Relaxed point defects in ZrCoBi (F-43m)

Each is one defect in a periodic cell, named by the atoms that it adds and removes. Nearby atoms may have rearranged, and its site needn't be the most stable one. Unless it was free, the lattice is the bulk crystal's, which may come from another functional.

Co in place of one Zr atom (Bi16Co17Zr15, charge -1, atomic moments summing to 2.1 μB), loosely relaxed in r2SCAN:
48
Lattice="-6.1839 6.1839 -6.1839 6.1839 6.1839 -6.1839 -6.1839 -6.1839 -6.1839" pbc="T T T"
Bi -6.183 6.178 -15.528
Co -4.634 4.629 -13.922
Zr -9.28 3.081 -12.374
Bi -6.183 3.088 -12.371
Zr -3.087 3.079 -12.369
Zr -6.184 6.178 -12.377
Bi -3.091 6.179 -12.371
Co -0.046 0.033 -12.335
Co -10.809 1.536 -10.83
Co -4.637 1.538 -10.827
Co -7.731 4.628 -10.818
Co -1.548 4.627 -10.819
Co -4.635 7.725 -10.818
Co -1.553 10.807 -10.825
Zr -9.279 -0.009 -9.284
Bi -6.183 -0.006 -9.278
Zr -3.087 -0.004 -9.287
Zr -6.206 3.081 -9.285
Bi -3.098 3.088 -9.278
Zr -0.008 3.084 -9.282
Bi 3.082 3.084 -9.282
Zr -3.086 6.195 -9.28
Bi 0.003 6.18 -9.278
Zr 3.093 6.176 -9.273
Bi -3.087 9.275 -9.281
Zr 0.008 9.274 -9.279
Bi -6.184 6.179 -9.226
Co -4.634 -1.556 -7.737
Co -7.731 1.548 -7.737
Co -1.548 1.546 -7.739
Co 1.547 4.634 -7.732
Co -4.652 4.66 -7.706
Co -1.549 7.722 -7.731
Bi -6.183 -3.162 -6.187
Zr -6.183 -0.01 -6.188
Bi -3.092 -0.006 -6.187
Bi -6.183 3.14 -6.187
Zr -3.086 3.086 -6.17
Bi 0.003 3.088 -6.186
Zr 3.093 3.093 -6.19
Bi -3.141 6.18 -6.186
Zr 0.008 6.178 -6.188
Bi 3.161 6.179 -6.187
Co -4.635 1.547 -4.641
Co -1.549 4.635 -4.644
Bi -3.086 3.085 -3.09
Zr 0.008 3.087 -3.091
Co -1.553 1.541 -1.558

Co in place of one Zr atom (Bi16Co17Zr15, charge -3, atomic moments summing to 2 μB), relaxed in r2SCAN:
48
Lattice="-6.1839 6.1839 -6.1839 6.1839 6.1839 -6.1839 -6.1839 -6.1839 -6.1839" pbc="T T T"
Zr -6.213 3.107 -15.448
Co -7.739 1.528 -13.891
Co -4.654 4.657 -13.925
Bi -9.442 0.009 -12.358
Bi -6.178 3.096 -12.355
Zr -3.077 3.101 -12.401
Bi -3.086 6.192 -12.362
Bi -3.099 0.018 -12.35
Zr -9.268 3.096 -12.321
Zr -3.07 9.296 -12.334
Co -7.739 -1.523 -10.84
Co -4.648 1.551 -10.817
Co -1.523 4.627 -10.837
Co -4.628 7.735 -10.828
Co -10.703 1.659 -10.709
Bi 0.01 0.009 -9.438
Bi -9.309 -3.052 -9.31
Zr -6.213 -3.08 -9.261
Zr -9.269 0.046 -9.273
Bi -6.178 0.013 -9.272
Zr -3.077 -0.033 -9.267
Zr -6.155 3.114 -9.254
Bi -3.056 3.058 -9.31
Zr 0.043 3.098 -9.269
Zr -3.075 6.15 -9.259
Bi 0.013 6.192 -9.273
Bi -3.125 -3.126 -9.236
Bi 3.144 3.149 -9.219
Co -4.574 4.56 -7.808
Co 4.557 7.795 -7.808
Co -4.654 -1.557 -7.711
Co -7.705 1.538 -7.704
Co -1.524 1.531 -7.741
Co 1.531 4.664 -7.704
Co 5.693 5.714 -6.659
Bi -6.173 -3.254 -6.175
Zr -6.178 -0.057 -6.18
Bi -3.086 0.006 -6.175
Zr 0.006 0.005 -6.243
Bi -6.163 3.096 -6.165
Zr -3.076 3.11 -6.218
Bi 0.012 3.095 -6.177
Zr -0.065 6.185 -6.183
Co -1.52 -1.52 -4.646
Co -4.628 1.54 -4.633
Co 4.557 4.56 -4.573
Zr -3.069 0.035 -3.071
Bi 0.021 0.02 -3.09

Co in place of one Zr atom (Bi16Co17Zr15, charge +2, atomic moments summing to 3.2 μB), loosely relaxed in r2SCAN:
48
Lattice="-6.1839 6.1839 -6.1839 6.1839 6.1839 -6.1839 -6.1839 -6.1839 -6.1839" pbc="T T T"
Co -4.621 4.611 -13.927
Co -1.569 7.723 -13.934
Bi -6.192 3.091 -12.376
Bi -3.096 6.176 -12.372
Zr -3.101 3.087 -12.33
Co -10.903 1.451 -10.914
Co -4.646 1.556 -10.814
Co -1.574 4.625 -10.805
Zr -9.28 -0.041 -9.281
Bi -6.191 -0.007 -9.278
Zr -3.102 0.04 -9.282
Bi -0.016 -0.017 -9.297
Zr -6.254 3.079 -9.29
Zr -0.041 3.09 -9.28
Zr 3.078 6.123 -9.286
Bi -6.189 6.171 -9.288
Zr -3.095 6.226 -9.285
Bi -0.009 6.178 -9.282
Zr 0.044 9.267 -9.277
Bi -3.133 3.12 -9.25
Co -4.621 -1.559 -7.759
Co -1.556 7.742 -7.753
Co -1.573 1.563 -7.743
Co 1.534 4.622 -7.747
Co -4.726 4.71 -7.657
Co 4.702 7.624 -7.656
Bi -6.199 -3.116 -6.199
Zr -3.098 -3.098 -6.224
Zr -6.189 -0.016 -6.189
Bi -3.097 -0.005 -6.193
Zr -0.005 -0.004 -6.199
Bi -6.19 3.081 -6.195
Bi -0.008 3.088 -6.19
Zr 3.079 3.083 -6.248
Bi -3.108 6.165 -6.203
Zr -0.015 6.18 -6.189
Bi 3.076 6.174 -6.19
Co 6.175 6.183 -6.185
Zr -3.094 3.084 -6.141
Co 4.702 4.712 -4.742
Co -1.571 -1.566 -4.645
Co -4.627 1.544 -4.629
Co 1.558 1.558 -4.639
Co -1.555 4.616 -4.627
Bi -3.134 -3.133 -3.133
Bi -3.066 3.049 -3.066
Zr 0.041 3.091 -3.101
Bi 3.119 3.119 -3.135

Co in place of one Zr atom (Bi16Co17Zr15, charge -2, atomic moments summing to 0.9 μB), relaxed in r2SCAN:
48
Lattice="-6.1839 6.1839 -6.1839 6.1839 6.1839 -6.1839 -6.1839 -6.1839 -6.1839" pbc="T T T"
Bi -6.184 6.181 -15.586
Co -4.645 4.637 -13.927
Bi -9.375 0.004 -12.362
Zr -9.274 3.084 -12.351
Bi -6.183 3.087 -12.37
Zr -3.088 3.078 -12.38
Zr -6.184 6.18 -12.399
Bi -3.092 6.177 -12.372
Bi -0.008 9.368 -12.363
Co -4.634 1.535 -10.833
Co -10.759 1.603 -10.764
Co -7.728 4.637 -10.825
Co -1.544 4.625 -10.83
Co -4.64 7.723 -10.825
Zr -9.281 0.016 -9.281
Bi -6.186 -0.004 -9.277
Zr -3.091 -0.023 -9.278
Zr -6.185 3.083 -9.276
Bi -3.083 3.076 -9.289
Zr 0.011 3.085 -9.273
Bi 3.108 3.109 -9.252
Zr -3.087 6.174 -9.276
Bi -0.001 6.181 -9.277
Zr 3.085 6.181 -9.276
Bi -3.109 9.252 -9.253
Zr -0.016 9.277 -9.279
Bi -6.182 6.178 -9.248
Co -4.624 4.623 -7.772
Co -4.648 -1.557 -7.725
Co -7.722 1.546 -7.725
Co -1.542 1.537 -7.743
Co 1.546 4.647 -7.718
Co -1.548 7.712 -7.72
Bi -6.175 -3.183 -6.176
Zr -6.184 -0.003 -6.183
Bi -3.093 0 -6.187
Zr -3.102 3.1 -6.202
Bi -0.004 3.088 -6.185
Zr 3.091 3.09 -6.167
Co -6.171 6.173 -6.213
Zr -0.003 6.179 -6.185
Bi 3.18 6.171 -6.176
Co -4.639 1.55 -4.644
Co -1.553 4.638 -4.648
Co 4.571 4.578 -4.582
Bi -3.099 3.099 -3.102
Zr 0.002 3.091 -3.095
Co -1.547 1.536 -1.571

Co in place of one Zr atom (Bi16Co17Zr15, charge -4, atomic moments summing to 1 μB), loosely relaxed in r2SCAN:
48
Lattice="-6.1839 6.1839 -6.1839 6.1839 6.1839 -6.1839 -6.1839 -6.1839 -6.1839" pbc="T T T"
Bi -3.119 3.126 -15.484
Zr -6.211 3.117 -15.446
Co -1.615 1.616 -13.979
Co -7.736 1.53 -13.89
Co -4.647 4.664 -13.924
Bi -9.451 0.009 -12.361
Zr -6.259 0 -12.367
Bi -6.172 3.103 -12.358
Zr -3.067 3.117 -12.399
Bi -3.082 6.202 -12.36
Zr -3.032 9.33 -12.356
Bi -3.15 0.048 -12.295
Bi 0.017 2.936 -12.35
Zr -9.26 3.099 -12.32
Co -7.738 -1.522 -10.835
Co -4.656 1.571 -10.796
Co -1.515 4.634 -10.833
Co -7.698 4.663 -10.834
Co -1.627 -1.618 -10.744
Co -10.702 1.658 -10.708
Bi 0.012 0.015 -9.44
Zr -9.263 0.046 -9.269
Bi -6.174 0.011 -9.262
Bi -3.051 3.062 -9.307
Zr 0.046 3.106 -9.26
Bi -6.104 6.214 -9.288
Zr -3.051 6.156 -9.258
Bi 0.03 6.196 -9.265
Zr -6.212 -3.076 -9.248
Bi -3.122 -3.119 -9.238
Zr -3.073 -0.03 -9.238
Zr -6.17 3.131 -9.235
Bi 3.136 3.141 -9.226
Co -4.545 4.552 -7.819
Co -4.648 -1.553 -7.7
Co -7.698 1.538 -7.701
Co -1.518 1.533 -7.735
Co 1.521 4.661 -7.702
Co 5.382 5.458 -6.956
Zr -6.177 -0.038 -6.178
Bi -3.083 0.01 -6.157
Zr 0.005 0.004 -6.238
Bi -6.126 3.116 -6.15
Zr -3.065 3.111 -6.212
Bi 0.02 3.101 -6.171
Co -4.623 1.548 -4.622
Co 1.564 1.564 -4.645
Zr -3.019 0.007 -3.023

Co in place of one Bi atom (Bi15Co17Zr16, charge +2, atomic moments summing to 2.9 μB), loosely relaxed in r2SCAN:
48
Lattice="-6.1839 6.1839 -6.1839 6.1839 6.1839 -6.1839 -6.1839 -6.1839 -6.1839" pbc="T T T"
Zr -6.161 6.199 -18.523
Co -7.714 4.649 -17.005
Zr -3.099 6.183 -15.459
Co -3.101 9.262 -15.46
Bi -6.185 6.179 -15.423
Co -1.733 7.904 -14.099
Co -1.53 1.535 -13.893
Co -4.667 4.625 -13.893
Bi -9.248 -0.002 -12.36
Bi -6.198 3.046 -12.361
Zr -9.283 3.082 -12.357
Zr -3.098 3.081 -12.364
Bi -0.002 3.117 -12.362
Bi -3.137 6.183 -12.374
Zr -0.04 6.2 -12.395
Zr -3.097 9.265 -12.377
Bi -0.013 9.3 -12.373
Co -4.64 1.514 -10.843
Co -1.561 4.649 -10.843
Co 1.515 7.72 -10.842
Co 1.719 1.723 -10.634
Co -7.915 4.443 -10.639
Bi -6.198 -0.004 -9.31
Zr -3.099 -0.005 -9.276
Zr -6.199 3.083 -9.275
Bi -3.1 3.083 -9.274
Zr -0.002 3.083 -9.276
Zr -3.099 6.172 -9.275
Bi 0.001 6.167 -9.31
Zr 3.087 6.163 -9.276
Bi -3.099 9.267 -9.275
Zr -0.007 9.267 -9.276
Bi 3.085 9.265 -9.274
Bi -6.196 6.168 -9.241
Co 1.721 4.439 -7.917
Co -4.667 -1.536 -7.731
Co -1.56 1.514 -7.708
Co -4.638 4.649 -7.708
Co -1.53 7.699 -7.732
Bi -3.136 -0.016 -6.175
Zr -0.04 -0.04 -6.155
Bi 0 3.046 -6.19
Zr -3.098 3.082 -6.187
Zr 0.023 6.144 -6.211
Bi 3.119 6.167 -6.191
Co -1.531 4.625 -4.658
Co 1.514 1.516 -4.636
Zr -0.007 3.083 -3.091

Co in place of one Bi atom (Bi15Co17Zr16, charge -2, atomic moments summing to 2.3 μB), loosely relaxed in r2SCAN:
48
Lattice="-6.1839 6.1839 -6.1839 6.1839 6.1839 -6.1839 -6.1839 -6.1839 -6.1839" pbc="T T T"
Bi -6.185 6.179 -15.456
Zr -3.092 6.352 -15.45
Co -4.645 4.642 -13.907
Zr -3.089 9.262 -12.528
Bi -9.273 0.006 -12.364
Bi -6.184 3.093 -12.37
Zr -3.093 3.087 -12.372
Zr -6.17 6.188 -12.378
Bi -3.086 6.18 -12.367
Co -4.641 1.528 -10.842
Co 1.554 1.586 -10.786
Co -7.745 4.617 -10.806
Co -1.55 4.64 -10.831
Co -4.644 7.717 -10.831
Co -1.529 10.833 -10.836
Bi -6.186 0.001 -9.276
Zr -3.093 -0.001 -9.284
Co -9.255 3.082 -9.285
Zr -6.346 3.093 -9.279
Bi -3.113 3.091 -9.28
Zr 0.09 3.089 -9.282
Zr -3.092 6.18 -9.274
Bi 0.001 6.187 -9.291
Bi -3.086 9.275 -9.276
Zr 0.005 9.273 -9.279
Co -7.748 1.569 -7.753
Co 1.553 4.6 -7.767
Co -4.646 -1.535 -7.729
Co -1.55 1.541 -7.732
Co -4.643 4.652 -7.719
Co -1.528 7.712 -7.726
Bi -6.185 -3.085 -6.191
Zr -6.17 -0.008 -6.182
Bi -3.085 0.004 -6.192
Bi -6.183 3.086 -6.186
Zr -3.093 3.097 -6.19
Bi 0 3.078 -6.183
Zr -6.184 6.182 -6.188
Zr 0.004 6.177 -6.192
Bi 3.097 6.178 -6.193
Zr -3.091 -3.078 -6.021
Co -4.644 1.538 -4.654
Co -1.528 4.645 -4.658
Zr -3.088 -0.167 -3.109
Bi 0.001 0.001 -3.1
Bi -3.086 3.091 -3.096
Zr 0.004 3.092 -3.096
Co -1.529 1.533 -1.537

Co in place of one Bi atom (Bi15Co17Zr16, charge -4, atomic moments summing to 2 μB), loosely relaxed in r2SCAN:
48
Lattice="-6.1839 6.1839 -6.1839 6.1839 6.1839 -6.1839 -6.1839 -6.1839 -6.1839" pbc="T T T"
Zr -6.181 3.1 -15.465
Bi -6.172 6.194 -15.476
Co -4.639 4.639 -13.911
Bi -9.293 0.012 -12.362
Zr -6.215 0.009 -12.358
Bi -3.115 0.008 -12.366
Bi -6.172 3.097 -12.373
Zr -3.083 3.093 -12.367
Zr -6.163 6.193 -12.397
Bi -3.08 6.188 -12.358
Co -7.699 4.657 -10.876
Co -4.642 1.538 -10.832
Co 1.574 1.575 -10.791
Co -1.542 4.643 -10.83
Co -4.652 7.714 -10.832
Zr -6.181 -3.09 -9.27
Bi -6.174 0.003 -9.271
Zr -3.085 0.005 -9.28
Zr -9.255 0.161 -9.26
Zr -6.434 3.103 -9.272
Bi -3.111 3.094 -9.277
Zr 0.172 3.116 -9.258
Zr -3.092 6.182 -9.273
Bi 0.002 6.198 -9.27
Co -7.704 -4.658 -7.708
Co -4.642 -1.537 -7.728
Co -7.712 1.502 -7.721
Co -1.544 1.543 -7.731
Co -4.652 4.652 -7.719
Co 1.491 4.662 -7.703
Co -1.541 7.723 -7.732
Zr 3.099 3.105 -6.45
Bi -6.17 -3.107 -6.177
Zr -6.163 -0.027 -6.174
Bi -3.078 0.017 -6.185
Bi -6.186 3.071 -6.188
Zr -3.094 3.099 -6.189
Bi 0.001 3.097 -6.175
Zr -3.069 -3.07 -6.012
Co -4.658 1.537 -4.661
Co 4.66 4.66 -4.662
Co -1.541 4.638 -4.647
Co -3.121 -3.121 -3.122
Zr -3.083 -0.286 -3.086
Bi 0.001 0.005 -3.114
Bi -3.089 3.054 -3.092
Bi 3.095 3.096 -3.121
Zr -0.022 -0.02 -0.021

Co in place of one Bi atom (Bi15Co17Zr16, charge +3, atomic moments summing to 1.6 μB), loosely relaxed in r2SCAN:
48
Lattice="-6.1839 6.1839 -6.1839 6.1839 6.1839 -6.1839 -6.1839 -6.1839 -6.1839" pbc="T T T"
Zr -6.162 6.199 -18.526
Co -7.709 4.642 -17.009
Zr -3.1 6.187 -15.459
Co -3.1 9.263 -15.461
Bi -6.188 6.178 -15.425
Co -4.67 4.629 -13.898
Bi -9.25 -0.003 -12.36
Bi -6.196 3.047 -12.363
Zr -9.284 3.082 -12.353
Zr -3.1 3.082 -12.365
Bi -0.004 3.114 -12.364
Bi -3.134 6.182 -12.372
Zr -0.037 6.2 -12.395
Zr -3.098 9.266 -12.381
Bi -0.009 9.298 -12.372
Co -4.648 1.517 -10.839
Co -1.552 4.646 -10.841
Co 1.511 7.717 -10.836
Co 1.728 1.733 -10.623
Co -7.928 4.429 -10.624
Bi -6.196 -0.005 -9.308
Zr -3.099 -0.008 -9.276
Zr -6.195 3.084 -9.274
Bi -3.1 3.084 -9.275
Zr -0.004 3.081 -9.276
Zr -3.099 6.173 -9.276
Bi -0.003 6.168 -9.308
Zr 3.087 6.159 -9.276
Bi -3.099 9.267 -9.276
Zr -0.007 9.267 -9.274
Bi 3.085 9.266 -9.275
Bi -6.194 6.169 -9.241
Co -7.929 1.734 -7.928
Co 1.732 4.427 -7.93
Co -7.711 -4.651 -7.714
Co -4.67 -1.541 -7.728
Co -1.553 1.517 -7.712
Co -4.644 4.646 -7.711
Co -1.528 7.703 -7.729
Bi -3.133 -0.016 -6.175
Zr -0.038 -0.038 -6.156
Bi -0.003 3.048 -6.189
Zr -3.099 3.082 -6.183
Zr 0.023 6.146 -6.212
Bi 3.116 6.167 -6.189
Co -1.526 4.629 -4.654
Co 1.51 1.521 -4.639
Zr -0.007 3.083 -3.091

Co in place of one Bi atom (Bi15Co17Zr16, charge +1, atomic moments summing to 1.8 μB), loosely relaxed in r2SCAN:
48
Lattice="-6.1839 6.1839 -6.1839 6.1839 6.1839 -6.1839 -6.1839 -6.1839 -6.1839" pbc="T T T"
Zr -6.158 6.198 -18.524
Co -7.715 4.643 -17.006
Bi -6.186 6.173 -15.432
Zr -3.085 6.207 -15.439
Co -1.669 7.802 -13.993
Co -4.66 4.625 -13.898
Bi -9.245 0.004 -12.354
Bi -6.191 3.057 -12.361
Zr -3.1 3.075 -12.364
Bi -0.003 3.11 -12.366
Bi -3.135 6.173 -12.363
Zr -0.04 6.19 -12.385
Zr -3.081 9.244 -12.391
Co -4.652 1.513 -10.844
Co -1.563 4.638 -10.832
Co 1.519 7.721 -10.835
Co 1.683 1.686 -10.678
Bi -6.191 -0.006 -9.297
Zr -3.102 -0.002 -9.28
Zr -6.305 3.084 -9.273
Bi -3.132 3.081 -9.274
Zr 0.005 3.082 -9.277
Co 3.05 3.08 -9.277
Bi -6.189 6.168 -9.253
Zr -3.102 6.174 -9.271
Bi -0.003 6.171 -9.302
Bi -3.096 9.268 -9.273
Zr -0.001 9.269 -9.275
Bi 3.088 9.265 -9.274
Co 1.689 4.476 -7.875
Co -4.661 -1.54 -7.732
Co -1.558 1.524 -7.72
Co -4.648 4.65 -7.707
Co -1.529 7.704 -7.73
Zr -3.083 -3.082 -6.158
Bi -3.134 -0.004 -6.186
Zr -0.038 -0.032 -6.166
Bi -6.19 3.105 -6.189
Zr -3.1 3.083 -6.188
Bi -0.002 3.053 -6.186
Zr 0.025 6.142 -6.21
Bi 3.12 6.162 -6.196
Co -1.531 4.627 -4.652
Co -1.668 -1.639 -4.561
Co 1.52 1.523 -4.634
Zr -3.083 -0.042 -3.113
Zr -0.002 3.085 -3.09
Co -1.528 1.532 -1.531

Co in place of one Bi atom (Bi15Co17Zr16, charge -1, atomic moments summing to 1.5 μB), loosely relaxed in r2SCAN:
48
Lattice="-6.1839 6.1839 -6.1839 6.1839 6.1839 -6.1839 -6.1839 -6.1839 -6.1839" pbc="T T T"
Bi -6.185 6.179 -15.453
Co -4.65 4.642 -13.904
Zr -3.089 9.275 -12.506
Bi -9.268 0.004 -12.367
Bi -6.185 3.077 -12.373
Zr -3.092 3.09 -12.374
Zr -6.188 6.174 -12.366
Bi -3.1 6.187 -12.373
Co -4.634 1.532 -10.839
Co 1.567 1.603 -10.767
Co -7.746 4.589 -10.774
Co -1.552 4.647 -10.839
Co -4.648 7.718 -10.833
Co -1.535 10.831 -10.834
Bi -6.186 -0.001 -9.293
Zr -3.093 -0.003 -9.281
Zr -9.278 0.146 -9.278
Co -9.278 3.08 -9.289
Zr -6.257 3.096 -9.277
Bi -3.094 3.09 -9.281
Zr 0.069 3.087 -9.283
Zr -3.09 6.183 -9.28
Bi 0.002 6.183 -9.295
Zr 0 9.274 -9.278
Co -7.75 1.602 -7.786
Co 1.568 4.582 -7.787
Co -4.65 -1.533 -7.727
Co -1.552 1.532 -7.724
Co -4.632 4.649 -7.722
Co -1.532 7.712 -7.728
Zr -6.183 -6.182 -6.184
Bi -6.184 -3.083 -6.191
Zr -6.188 0.004 -6.196
Bi -3.1 -0.001 -6.184
Bi -6.181 3.103 -6.183
Zr -3.091 3.091 -6.188
Bi 0.001 3.075 -6.187
Zr 0.005 6.171 -6.198
Bi 3.102 6.181 -6.19
Zr -3.092 -3.092 -6.036
Co -4.649 1.537 -4.654
Co -1.533 4.642 -4.657
Zr -3.088 -0.14 -3.096
Bi 0.004 0.004 -3.084
Bi -3.092 3.093 -3.095
Zr 0.001 3.094 -3.096
Bi 3.092 3.091 -3.09
Co -1.534 1.536 -1.539

Co in place of one Bi atom (Bi15Co17Zr16, charge -3, atomic moments summing to 1.2 μB), relaxed in r2SCAN:
48
Lattice="-6.1839 6.1839 -6.1839 6.1839 6.1839 -6.1839 -6.1839 -6.1839 -6.1839" pbc="T T T"
Co -7.701 4.664 -17.025
Co -4.637 4.642 -13.914
Zr -3.096 9.265 -12.617
Bi -9.275 0.014 -12.356
Zr -6.198 0.008 -12.363
Bi -6.17 3.095 -12.377
Zr -3.085 3.085 -12.367
Zr -6.167 6.196 -12.388
Bi -3.082 6.176 -12.355
Co -7.72 4.642 -10.864
Co -4.639 1.527 -10.842
Co 1.586 1.602 -10.768
Co -1.55 4.636 -10.821
Co -4.65 7.711 -10.833
Bi -6.171 -0.006 -9.275
Zr -3.083 0.003 -9.286
Bi 0.011 0.01 -9.277
Zr -9.252 0.136 -9.252
Co -9.263 3.094 -9.274
Zr -6.427 3.085 -9.286
Bi -3.135 3.096 -9.275
Zr 0.101 3.114 -9.258
Zr -3.096 6.182 -9.266
Bi -0.003 6.198 -9.277
Bi -3.084 9.28 -9.311
Zr 0.006 9.283 -9.286
Co -7.702 -4.654 -7.706
Co -4.638 -1.543 -7.73
Co -7.722 1.508 -7.73
Co -1.549 1.551 -7.735
Co 1.501 4.632 -7.739
Co -4.65 4.662 -7.707
Co -1.538 7.725 -7.731
Bi -6.173 -3.091 -6.177
Zr -6.166 -0.018 -6.176
Bi -3.081 0.016 -6.196
Bi -6.189 3.081 -6.19
Zr -3.096 3.104 -6.187
Bi -0.002 3.092 -6.172
Bi 3.082 6.175 -6.195
Zr -3.068 -3.064 -6.046
Co -4.652 1.537 -4.66
Co -1.537 4.639 -4.645
Zr -3.095 -0.248 -3.105
Bi -0.005 -0.003 -3.104
Bi -3.085 3.059 -3.091
Zr 0.006 3.084 -3.088
Zr -0.002 0 -0.003

Co in place of one Bi atom (Bi15Co17Zr16, charge -5, atomic moments summing to 0.9 μB), relaxed in r2SCAN:
48
Lattice="-6.1839 6.1839 -6.1839 6.1839 6.1839 -6.1839 -6.1839 -6.1839 -6.1839" pbc="T T T"
Bi -6.174 6.183 -15.473
Co -4.64 4.642 -13.913
Co -1.513 7.673 -13.865
Zr -3.066 9.274 -12.606
Bi -9.299 0.008 -12.363
Zr -6.216 0.015 -12.354
Bi -6.169 3.105 -12.372
Zr -3.083 3.083 -12.368
Bi -3.083 6.176 -12.361
Zr 0.019 6.158 -12.348
Zr -9.248 3.095 -12.145
Co -4.642 1.528 -10.842
Co 1.518 1.551 -10.818
Co -1.548 4.635 -10.824
Co -4.643 7.723 -10.832
Co -1.532 10.832 -10.841
Bi -6.17 -0.001 -9.265
Zr -3.084 0.003 -9.288
Zr -9.246 0.221 -9.277
Zr -6.495 3.091 -9.28
Bi -3.135 3.092 -9.279
Zr 0.147 3.096 -9.278
Co 3.076 3.083 -9.288
Bi -6.171 6.183 -9.294
Zr -3.085 6.18 -9.273
Bi 0.009 6.186 -9.267
Bi -3.085 9.276 -9.282
Zr 0.007 9.276 -9.281
Co -4.641 -1.542 -7.729
Co -1.548 1.548 -7.736
Co 1.511 4.636 -7.733
Co -4.642 4.654 -7.717
Co -1.533 7.718 -7.722
Bi -6.174 -3.104 -6.188
Bi -3.082 0.01 -6.195
Zr 0.018 0.022 -6.212
Bi -6.171 3.077 -6.189
Zr -3.086 3.098 -6.191
Bi 0.009 3.102 -6.185
Bi 3.068 6.177 -6.193
Zr 6.154 6.167 -6.203
Co -1.51 -1.494 -4.699
Co -1.534 4.648 -4.652
Co -4.644 1.538 -4.648
Zr -3.068 -0.24 -3.098
Bi -3.086 3.086 -3.095
Zr 0.006 3.091 -3.095
Co -1.532 1.529 -1.538

Bi in place of one Zr atom (Bi17Co16Zr15, charge +1, atomic moments summing to 2.1 μB), loosely relaxed in r2SCAN:
48
Lattice="-6.1839 6.1839 -6.1839 6.1839 6.1839 -6.1839 -6.1839 -6.1839 -6.1839" pbc="T T T"
Bi -6.173 6.175 -15.391
Co -4.623 4.618 -13.904
Zr -9.262 3.094 -12.378
Bi -6.182 3.089 -12.369
Zr -3.105 3.086 -12.381
Zr -6.187 6.179 -12.369
Bi -3.094 6.179 -12.369
Bi -0.089 0.022 -12.345
Co -10.796 1.535 -10.831
Co -4.651 1.543 -10.823
Co -7.744 4.619 -10.827
Co -1.559 4.635 -10.811
Co -4.624 7.738 -10.834
Zr -9.262 -0.012 -9.272
Bi -6.182 -0.003 -9.277
Zr -3.105 -0.014 -9.28
Zr -6.189 3.08 -9.286
Bi -3.091 3.076 -9.289
Zr 0.004 3.093 -9.273
Bi 3.091 3.096 -9.269
Bi -6.173 6.177 -9.349
Zr -3.076 6.19 -9.284
Bi 0.002 6.18 -9.281
Zr 3.078 6.184 -9.279
Bi -3.094 9.266 -9.272
Zr 0.008 9.267 -9.272
Co -4.623 -1.538 -7.748
Co -7.744 1.539 -7.746
Co -1.558 1.555 -7.731
Co -4.618 4.642 -7.723
Co 1.529 4.628 -7.738
Co -1.531 7.727 -7.734
Co 4.608 7.732 -7.74
Bi -6.173 -3.024 -6.191
Zr -6.187 -0.004 -6.187
Bi -3.093 -0.003 -6.186
Bi -6.173 3.017 -6.188
Zr -3.076 3.081 -6.176
Bi 0.002 3.085 -6.185
Zr 3.078 3.087 -6.182
Bi -2.997 6.174 -6.19
Zr 0.003 6.177 -6.188
Bi 3.014 6.175 -6.19
Co -4.624 1.532 -4.627
Co -1.531 4.631 -4.638
Co 4.609 4.625 -4.635
Bi -3.094 3.094 -3.1
Zr 0.008 3.093 -3.099

Bi in place of one Zr atom (Bi17Co16Zr15, charge +2, atomic moments summing to 3 μB), loosely relaxed in r2SCAN:
48
Lattice="-6.1839 6.1839 -6.1839 6.1839 6.1839 -6.1839 -6.1839 -6.1839 -6.1839" pbc="T T T"
Bi -6.186 6.173 -15.383
Co -4.622 4.616 -13.91
Zr -9.257 3.095 -12.37
Bi -6.184 3.088 -12.369
Zr -3.11 3.095 -12.371
Zr -6.186 6.178 -12.365
Bi -3.093 6.18 -12.369
Bi 0.008 0.036 -12.329
Co -10.793 1.529 -10.836
Co -4.649 1.541 -10.825
Co -7.747 4.618 -10.829
Co -1.56 4.638 -10.81
Co -4.625 7.738 -10.825
Zr -9.257 -0.004 -9.271
Bi -6.184 -0.003 -9.278
Zr -3.111 -0.005 -9.271
Zr -6.192 3.076 -9.29
Bi -3.087 3.077 -9.289
Zr 0.005 3.095 -9.271
Bi 3.091 3.092 -9.274
Bi -6.184 6.172 -9.347
Zr -3.07 6.184 -9.287
Bi 0 6.181 -9.283
Zr 3.071 6.169 -9.29
Bi -3.095 9.264 -9.27
Zr -0.001 9.263 -9.268
Co -4.622 -1.545 -7.75
Co -7.747 1.537 -7.748
Co -1.559 1.556 -7.728
Co -4.611 4.647 -7.719
Co 1.526 4.628 -7.738
Co -1.531 7.728 -7.735
Co 4.61 7.709 -7.718
Bi -6.186 -3.017 -6.192
Zr -6.185 0 -6.187
Bi -3.093 -0.003 -6.186
Bi -6.184 3.019 -6.194
Zr -3.07 3.078 -6.182
Bi 0 3.083 -6.185
Zr 3.07 3.076 -6.196
Bi -2.991 6.17 -6.195
Zr -0.003 6.177 -6.188
Bi 2.985 6.173 -6.192
Co 4.61 4.647 -4.657
Co -4.626 1.541 -4.628
Co -1.531 4.63 -4.637
Bi -3.095 3.095 -3.101
Zr -0.001 3.097 -3.103
